Relaxed point defects in MnRh6Zn5 (Cmmm)

Each is one defect in a periodic cell, named by the atoms that it adds and removes. Nearby atoms may have rearranged, and its site needn't be the most stable one. Unless it was free, the lattice is the bulk crystal's, which may come from another functional.

One Mn vacancy (Mn5Rh36Zn30, net moment 2.6 μB), relaxed in r2SCAN:
71
Lattice="-6.3452 -6.3363 -5.9761 6.3452 -6.3363 -5.9761 6.3452 -6.3363 5.9761" pbc="T T T"
Zn 2.128 -10.566 -8.95
Rh 4.202 -14.775 -7.466
Rh 2.102 -12.672 -7.468
Rh 0 -10.568 -7.469
Rh 4.242 -10.561 -7.469
Rh -2.108 -8.455 -7.47
Rh 2.108 -8.455 -7.47
Zn 4.326 -16.931 -6.043
Mn 4.221 -12.675 -5.967
Zn 2.127 -10.572 -5.971
Zn 6.346 -10.572 -5.968
Zn -4.22 -8.453 -5.961
Zn 4.22 -8.453 -5.961
Zn 0 -8.436 -5.976
Mn -2.098 -6.352 -5.965
Mn 2.099 -6.352 -5.965
Rh 4.256 -14.82 -4.51
Rh 6.346 -12.691 -4.498
Rh 0 -10.567 -4.503
Rh 4.221 -10.567 -4.466
Rh 6.346 -8.4 -4.523
Rh 0 -6.365 -4.454
Rh -4.227 -6.327 -4.481
Rh 4.228 -6.327 -4.481
Rh 6.346 -16.905 -4.438
Rh 2.1 -12.665 -4.445
Rh -2.098 -8.463 -4.448
Rh 2.098 -8.463 -4.448
Zn 6.346 -14.771 -2.978
Zn 4.253 -12.691 -3.011
Zn 8.438 -12.691 -3.011
Zn 6.346 -10.551 -2.999
Zn 4.244 -8.45 -2.993
Zn 8.447 -8.45 -2.993
Zn 6.346 -6.353 -2.984
Zn -2.115 -6.335 -2.981
Zn 2.116 -6.335 -2.981
Zn 0 -4.245 -3.004
Zn 4.218 -4.229 -2.974
Zn 0 -12.587 -2.907
Zn -2.048 -10.569 -2.935
Zn 2.048 -10.569 -2.935
Zn 0 -8.533 -2.917
Rh 2.155 -12.72 -1.511
Rh 6.346 -12.662 -1.501
Rh 10.536 -12.72 -1.511
Rh 4.203 -10.577 -1.494
Rh 8.488 -10.577 -1.494
Rh 6.346 -8.458 -1.487
Rh 2.144 -8.438 -1.49
Rh 0 -6.365 -1.493
Rh 4.243 -6.335 -1.492
Rh 2.104 -4.225 -1.492
Rh 0 -2.109 -1.517
Rh 0 -12.566 -0.09
Zn 2.02 -10.595 -0.067
Zn 0 -8.515 -0.057
Zn 6.346 -10.574 0.014
Zn 4.24 -8.443 0.017
Zn 8.451 -8.443 0.017
Mn 2.125 -6.339 0.009
Mn 6.346 -6.35 0.012
Zn 4.219 -4.236 0.005
Rh 4.206 -10.582 1.477
Rh 8.485 -10.582 1.477
Rh 2.09 -8.483 1.466
Rh 6.346 -8.437 1.522
Rh 4.246 -6.328 1.531
Rh 2.124 -4.231 1.51
Zn 4.211 -8.474 2.966
Zn 8.48 -8.474 2.966

One Rh vacancy (Mn6Rh35Zn30), relaxed in r2SCAN:
71
Lattice="-6.3452 -6.3363 -5.9761 6.3452 -6.3363 -5.9761 6.3452 -6.3363 5.9761" pbc="T T T"
Zn 0 -12.608 -9.012
Zn -2.046 -10.567 -9.024
Zn 2.046 -10.567 -9.024
Rh 2.103 -12.661 -7.504
Rh 0 -10.563 -7.458
Rh 4.217 -10.567 -7.489
Rh -2.098 -8.466 -7.503
Rh 2.098 -8.466 -7.503
Rh 4.245 -14.802 -7.448
Zn 2.104 -14.77 -5.991
Mn 4.226 -12.668 -5.987
Zn 2.123 -10.573 -5.985
Zn -4.223 -8.448 -5.992
Zn 0 -8.434 -5.983
Zn 4.223 -8.448 -5.992
Mn 6.345 -18.955 -5.936
Zn 4.294 -16.908 -5.924
Zn 6.345 -14.845 -5.924
Rh 4.202 -14.765 -4.485
Rh 2.102 -12.666 -4.482
Rh 6.345 -12.697 -4.478
Rh 0 -10.566 -4.489
Rh 4.23 -10.562 -4.486
Rh -2.104 -8.463 -4.488
Rh 2.104 -8.463 -4.488
Rh 6.345 -8.425 -4.476
Rh -4.212 -6.361 -4.475
Rh 4.212 -6.361 -4.475
Rh 0 -6.337 -4.48
Zn 6.345 -14.859 -3.057
Zn 4.222 -12.665 -2.984
Zn 8.469 -12.665 -2.984
Zn 2.121 -10.563 -2.99
Zn 6.345 -10.567 -2.99
Zn 4.219 -8.46 -2.981
Zn 8.472 -8.46 -2.981
Zn 0 -8.445 -2.989
Zn -2.105 -6.349 -2.983
Zn 2.105 -6.349 -2.983
Zn 0 -4.228 -2.987
Rh 2.104 -12.656 -1.481
Rh 6.345 -12.691 -1.522
Rh 10.586 -12.656 -1.481
Rh 0 -10.566 -1.512
Rh 4.219 -10.566 -1.483
Rh 8.472 -10.566 -1.483
Rh 2.1 -8.466 -1.471
Rh 6.345 -8.441 -1.514
Rh 0 -6.353 -1.489
Rh 4.243 -6.325 -1.528
Rh 2.128 -4.231 -1.513
Rh 0 -2.107 -1.484
Mn 4.238 -12.682 -0.013
Mn 8.452 -12.682 -0.013
Zn 6.345 -10.576 -0.007
Zn 4.241 -8.433 -0.015
Mn 2.119 -6.332 -0.011
Mn 6.345 -6.347 -0.012
Zn 0 -4.237 -0.005
Zn 4.222 -4.237 -0.009
Zn 2.051 -10.571 0.052
Rh 4.208 -10.563 1.492
Rh 8.482 -10.563 1.492
Rh 6.345 -8.453 1.489
Rh 2.144 -8.428 1.492
Rh 4.243 -6.33 1.494
Rh 2.115 -4.226 1.49
Zn 4.241 -8.44 2.996
Zn 8.449 -8.44 2.996
Zn 6.345 -6.349 2.99
Zn 4.224 -4.227 2.987

One Zn vacancy (Mn6Rh36Zn29, net moment 0.6 μB), relaxed in r2SCAN:
71
Lattice="-6.3452 -6.3363 -5.9761 6.3452 -6.3363 -5.9761 6.3452 -6.3363 5.9761" pbc="T T T"
Mn -0.001 -12.663 -11.944
Zn -0.001 -12.651 -8.973
Zn -2.102 -10.55 -8.966
Zn 2.101 -10.55 -8.966
Rh 4.174 -14.826 -7.489
Rh 2.152 -12.681 -7.485
Rh -0.001 -10.564 -7.461
Rh 4.207 -10.537 -7.467
Rh -2.109 -8.43 -7.466
Rh 2.107 -8.43 -7.466
Mn -0.001 -12.662 -5.963
Mn 4.347 -12.695 -6.047
Zn 2.108 -10.566 -5.961
Zn -4.214 -8.423 -5.964
Zn -0.001 -8.443 -5.976
Zn 4.212 -8.423 -5.964
Rh 6.345 -16.829 -4.526
Rh 4.236 -14.761 -4.495
Rh 2.145 -12.683 -4.5
Rh 4.266 -10.585 -4.515
Rh -0.001 -10.535 -4.455
Rh -2.093 -8.423 -4.45
Rh 2.092 -8.423 -4.45
Rh 6.345 -8.447 -4.513
Rh -4.221 -6.322 -4.461
Rh -0.001 -6.332 -4.511
Rh 4.22 -6.322 -4.461
Rh 6.345 -12.654 -4.402
Zn 2.109 -14.767 -2.981
Zn 6.345 -14.789 -2.981
Zn 4.21 -12.661 -2.97
Zn 8.479 -12.661 -2.97
Zn 2.135 -10.581 -3.021
Zn 6.345 -10.519 -2.968
Zn 4.26 -8.454 -3.024
Zn 8.429 -8.454 -3.024
Zn -0.001 -8.334 -2.886
Zn -2.039 -6.327 -2.938
Zn 2.038 -6.327 -2.938
Zn -0.001 -4.303 -2.922
Rh 2.098 -12.658 -1.497
Rh 6.345 -12.66 -1.5
Rh 10.591 -12.658 -1.497
Rh 4.232 -10.555 -1.493
Rh 8.457 -10.555 -1.493
Rh -0.001 -10.538 -1.514
Rh 2.17 -8.49 -1.513
Rh 6.345 -8.42 -1.493
Rh 4.192 -6.344 -1.509
Rh 2.137 -4.201 -1.491
Rh -0.001 -2.13 -1.485
Rh -0.001 -8.294 -0.106
Mn 1.997 -6.359 -0.071
Zn -0.001 -4.301 -0.064
Mn 4.218 -12.66 0.005
Mn 8.471 -12.66 0.005
Zn 2.118 -10.569 0.012
Zn 6.345 -10.553 0
Zn 10.571 -10.569 0.012
Zn 4.252 -8.443 0.012
Zn 8.437 -8.443 0.012
Zn 4.236 -4.23 0.015
Rh 4.242 -10.563 1.524
Rh 8.447 -10.563 1.524
Rh 6.345 -8.468 1.515
Rh 2.108 -8.425 1.481
Rh 4.199 -6.347 1.476
Rh 2.078 -4.249 1.461
Zn 4.235 -8.431 2.996
Zn 6.345 -6.347 2.96
Zn 4.209 -4.245 2.956
